Relaxed surfaces of WTe2 (Pmn21)

Miller indices refer to the conventional cell with roughly a = 3.5 Å, b = 6.3 Å, c = 14.2 Å. A slab's termination, or an adsorbate's site, needn't be the most stable one. Unless it was free, the lattice is the bulk crystal's, which may come from another functional.

A (001) slab (8 Te and 4 W atoms), relaxed in r2SCAN with the first 4 atoms held:
12
Lattice="3.4998 0 0 0 6.2784 0 0 0 26.0835" pbc="T T F"
Te 1.75 2.134 10.899
Te 0 5.308 11.522
Te 0 1.972 14.561
Te 1.75 5.071 15.183
Te 1.75 4.306 7.362
Te 0 1.211 7.967
W 0 3.694 9.333
W 1.75 5.927 9.545
W 1.75 2.586 16.538
W 0 0.355 16.75
Te 0 4.15 18.115
Te 1.75 0.966 18.722

A (001) slab (8 Te and 4 W atoms), relaxed in r2SCAN with the first 6 atoms held:
12
Lattice="3.4998 0 0 0 6.2784 0 0 0 26.0835" pbc="T T F"
Te 1.75 4.306 6.112
Te 0 1.211 6.717
W 0 3.694 8.083
W 1.75 5.927 8.295
Te 1.75 2.134 9.649
Te 0 5.308 10.272
Te 0 2.055 13.66
Te 1.75 5.148 14.275
W 1.75 2.666 15.635
W 0 0.433 15.844
Te 0 4.23 17.211
Te 1.75 1.043 17.815

A (001) slab with O added as an adsorbate (1 O, 16 Te and 8 W atoms), relaxed in r2SCAN with the first 12 atoms held:
25
Lattice="-6.9995 0 0 -3.4998 -6.2784 0 0 0 26.0835" pbc="T T F"
Te -8.749 -5.312 6.112
Te -5.25 -5.312 6.112
Te -7 -2.128 6.719
Te -3.5 -2.128 6.719
W -7 -5.923 8.083
W -3.5 -5.923 8.083
W -8.749 -3.693 8.295
W -5.25 -3.693 8.295
Te -5.25 -1.207 9.65
Te -1.75 -1.207 9.65
Te -7 -4.306 10.272
Te -3.5 -4.306 10.272
Te -3.502 -1.236 13.629
Te -7.001 -1.233 13.668
Te -8.746 -4.404 14.287
Te -5.257 -4.404 14.286
W -5.215 -0.627 15.622
W -1.789 -0.627 15.621
W -7.001 -2.841 15.857
W -3.503 -2.825 15.851
Te -3.502 -5.313 17.047
Te -7.001 -5.33 17.231
Te -5.25 -2.21 17.831
Te -1.753 -2.209 17.829
O -3.502 -5.613 18.851

A (001) slab with O2H added as an adsorbate (1 H, 2 O, 16 Te and 8 W atoms), relaxed in r2SCAN with the first 12 atoms held:
27
Lattice="-6.9995 0 0 -3.4998 -6.2784 0 0 0 26.0835" pbc="T T F"
Te -5.25 -1.972 6.112
Te -1.75 -1.972 6.112
Te -7 -5.067 6.717
Te -3.5 -5.067 6.717
W -7 -2.584 8.083
W -3.5 -2.584 8.083
W -5.25 -0.352 8.295
W -1.75 -0.352 8.295
Te -8.749 -4.144 9.649
Te -5.25 -4.144 9.649
Te -7 -0.97 10.272
Te -3.5 -0.97 10.272
Te -7.025 -4.596 13.537
Te -3.526 -4.424 13.751
Te -1.703 -1.386 14.248
Te -5.343 -1.392 14.251
W -8.568 -3.87 15.618
W -5.485 -3.877 15.622
W -7.023 -6.118 15.801
W -3.52 -6.042 15.875
Te -3.519 -2.393 16.814
Te -7.028 -2.274 17.298
Te -8.737 -5.47 17.809
Te -5.308 -5.486 17.81
O -3.337 -2.755 18.834
H -5.043 -2.597 19.643
O -4.295 -1.981 19.579

A (001) slab (16 Te and 8 W atoms), relaxed in r2SCAN with the first 12 atoms held:
24
Lattice="-6.9995 0 0 -3.4998 -6.2784 0 0 0 26.0835" pbc="T T F"
Te -8.749 -5.312 6.112
Te -5.25 -5.312 6.112
Te -7 -2.128 6.719
Te -3.5 -2.128 6.719
W -7 -5.923 8.083
W -3.5 -5.923 8.083
W -8.749 -3.693 8.295
W -5.25 -3.693 8.295
Te -5.25 -1.207 9.65
Te -1.75 -1.207 9.65
Te -7 -4.306 10.272
Te -3.5 -4.306 10.272
Te -6.996 -1.231 13.676
Te -3.496 -1.231 13.675
Te -8.746 -4.416 14.289
Te -5.246 -4.416 14.29
W -5.246 -0.622 15.651
W -1.747 -0.622 15.651
W -6.996 -2.858 15.856
W -3.496 -2.856 15.857
Te -6.996 -5.341 17.224
Te -3.496 -5.341 17.224
Te -5.246 -2.249 17.829
Te -1.746 -2.248 17.829
